Relaxed point defects in ZnBe3Te4 (Pmn21)

Each is one defect in a periodic cell, named by the atoms that it adds and removes. Nearby atoms may have rearranged, and its site needn't be the most stable one. Unless it was free, the lattice is the bulk crystal's, which may come from another functional.

One interstitial H atom (Be18HTe24Zn6, charge +1), loosely relaxed in r2SCAN:
49
Lattice="0 7.0364 -6.7113 8.1371 0 -6.7113 -8.1371 -7.0364 -6.7113" pbc="T T T"
Te -0.024 -1.127 -17.487
Be -0.029 1.241 -16.787
Te -0.031 -5.699 -14.296
Te -2.225 -2.414 -14.326
Te -0.03 1.408 -14.318
Te 5.973 4.655 -14.291
Zn -0.03 -1.14 -14.103
Te -4.102 1.149 -14.123
Te 4.034 1.154 -14.113
Be -2.075 -4.677 -13.408
Be -4.119 -1.175 -13.4
Be -2.106 2.375 -13.384
Be 2.031 2.388 -13.389
H -0.089 -1.094 -12.167
Te 1.906 -4.638 -10.951
Te -1.976 -4.634 -10.949
Te -4.091 -1.297 -10.943
Te 4.052 -1.304 -10.927
Te -1.983 2.398 -10.929
Te 1.906 2.399 -10.931
Te 6.167 2.393 -10.945
Te 4.036 5.731 -10.944
Te -0.03 -1.127 -10.473
Be -6.113 -2.369 -10.088
Be 6.07 4.669 -10.094
Zn -4.109 -5.876 -10.04
Be -2.132 -2.405 -9.998
Be 2.091 -2.406 -10.015
Zn -4.112 1.164 -10.021
Zn 4.04 1.169 -10.025
Be -0.029 1.313 -9.988
Be 2.009 4.685 -10.048
Te -5.961 -2.404 -7.609
Te 2.117 -2.369 -7.561
Te 2.103 4.663 -7.58
Te -2.16 -2.382 -7.544
Te -0.028 1.346 -7.55
Te 4.038 1.151 -7.406
Be -6.134 -4.673 -6.701
Be -4.09 -1.164 -6.666
Be 4.051 -1.178 -6.684
Be -2.086 2.389 -6.685
Be 2.022 2.39 -6.688
Zn -0.036 5.9 -6.713
Zn -0.02 -1.125 -6.642
Te 1.9 2.395 -4.232
Te -0.022 -1.129 -4.034
Be -2.037 -2.353 -3.33
Be -0.027 1.222 -3.334

One interstitial H atom (Be18HTe24Zn6, charge -1), loosely relaxed in r2SCAN:
49
Lattice="0 7.0364 -6.7113 8.1371 0 -6.7113 -8.1371 -7.0364 -6.7113" pbc="T T T"
Te -0.021 -1.218 -17.539
Be 0 1.096 -16.865
Te 0.001 -5.692 -14.352
Te 0 1.308 -14.369
Te 6.004 4.667 -14.366
Te -2.158 -2.378 -14.345
Te -4.068 1.163 -14.159
Te 4.058 1.171 -14.191
Be -2.051 -4.65 -13.469
Zn 0.005 -1.158 -13.52
Be -4.108 -1.172 -13.395
Be -2.027 2.391 -13.436
Be 2.024 2.385 -13.442
Te -1.921 -4.71 -11.018
Te 1.907 -4.712 -11.012
Te -4.073 -1.337 -10.99
Te 4.099 -1.34 -11.01
Te -1.943 2.423 -10.98
Te 1.945 2.409 -10.977
Te 6.193 2.388 -11.002
Te 4.081 5.739 -10.993
Te 0.002 -0.99 -10.919
Zn -4.07 -5.861 -10.067
Be -6.078 -2.341 -10.138
Zn -4.072 1.103 -10.122
Zn 4.075 1.079 -10.137
Be -0.001 1.284 -10.073
Be 6.1 4.647 -10.101
Be 2.057 4.689 -10.108
Be -1.198 -2.738 -9.784
Be 1.181 -2.747 -9.785
H -0.007 -3.348 -9.253
Te -5.979 -2.368 -7.655
Te -2.112 -2.366 -7.579
Te 2.122 -2.366 -7.581
Te -0.004 1.335 -7.622
Te 2.137 4.663 -7.645
Te 4.066 1.154 -7.483
Be -6.102 -4.633 -6.753
Be 4.08 -1.175 -6.758
Be -2.06 2.394 -6.755
Be 2.04 2.387 -6.752
Be -4.049 -1.153 -6.712
Zn 0.003 -1.132 -6.659
Zn -0.003 5.897 -6.744
Te 1.944 2.397 -4.285
Te 0.037 -1.11 -4.059
Be -2.018 -2.306 -3.437
Be 0.013 1.236 -3.386

One interstitial H atom (Be18HTe24Zn6, atomic moments summing to 0.6 μB), loosely relaxed in r2SCAN:
49
Lattice="0 7.0364 -6.7113 8.1371 0 -6.7113 -8.1371 -7.0364 -6.7113" pbc="T T T"
Te -0.022 -1.118 -17.508
Be -0.025 1.254 -16.804
Te -2.215 -2.414 -14.38
Te -0.033 1.413 -14.358
Te -0.032 -5.693 -14.308
Te 5.978 4.656 -14.3
Te -4.096 1.142 -14.136
Te 4.032 1.136 -14.118
Zn -0.039 -1.128 -13.838
Be -2.082 -4.647 -13.434
Be -4.095 -1.193 -13.425
Be -2.091 2.365 -13.386
Be 2.015 2.362 -13.393
H -0.05 -1.136 -12.246
Te -1.967 -4.607 -10.971
Te 1.906 -4.614 -10.969
Te -4.072 -1.3 -10.961
Te 4.03 -1.303 -10.918
Te -1.968 2.386 -10.921
Te 1.886 2.388 -10.931
Te 6.153 2.393 -10.947
Te 4.037 5.738 -10.947
Te -0.022 -1.13 -10.311
Zn -4.084 -5.863 -10.054
Be -6.102 -2.356 -10.103
Be 2.004 4.679 -10.06
Be 6.073 4.673 -10.106
Be -2.09 -2.376 -9.981
Be 2.053 -2.383 -9.978
Zn -4.121 1.167 -10.035
Zn 4.022 1.17 -10.026
Be -0.028 1.263 -9.961
Te -5.983 -2.398 -7.655
Te 2.104 4.667 -7.591
Te -2.196 -2.395 -7.519
Te 2.149 -2.398 -7.52
Te -0.032 1.373 -7.516
Te 4.033 1.148 -7.407
Be -6.124 -4.648 -6.726
Be -4.125 -1.192 -6.666
Be 4.058 -1.184 -6.677
Zn -0.025 -1.142 -6.706
Be -2.097 2.393 -6.682
Be 2.02 2.402 -6.684
Zn -0.031 5.906 -6.711
Te 1.906 2.398 -4.234
Te -0.027 -1.131 -4.059
Be -2.048 -2.355 -3.346
Be -0.029 1.22 -3.346
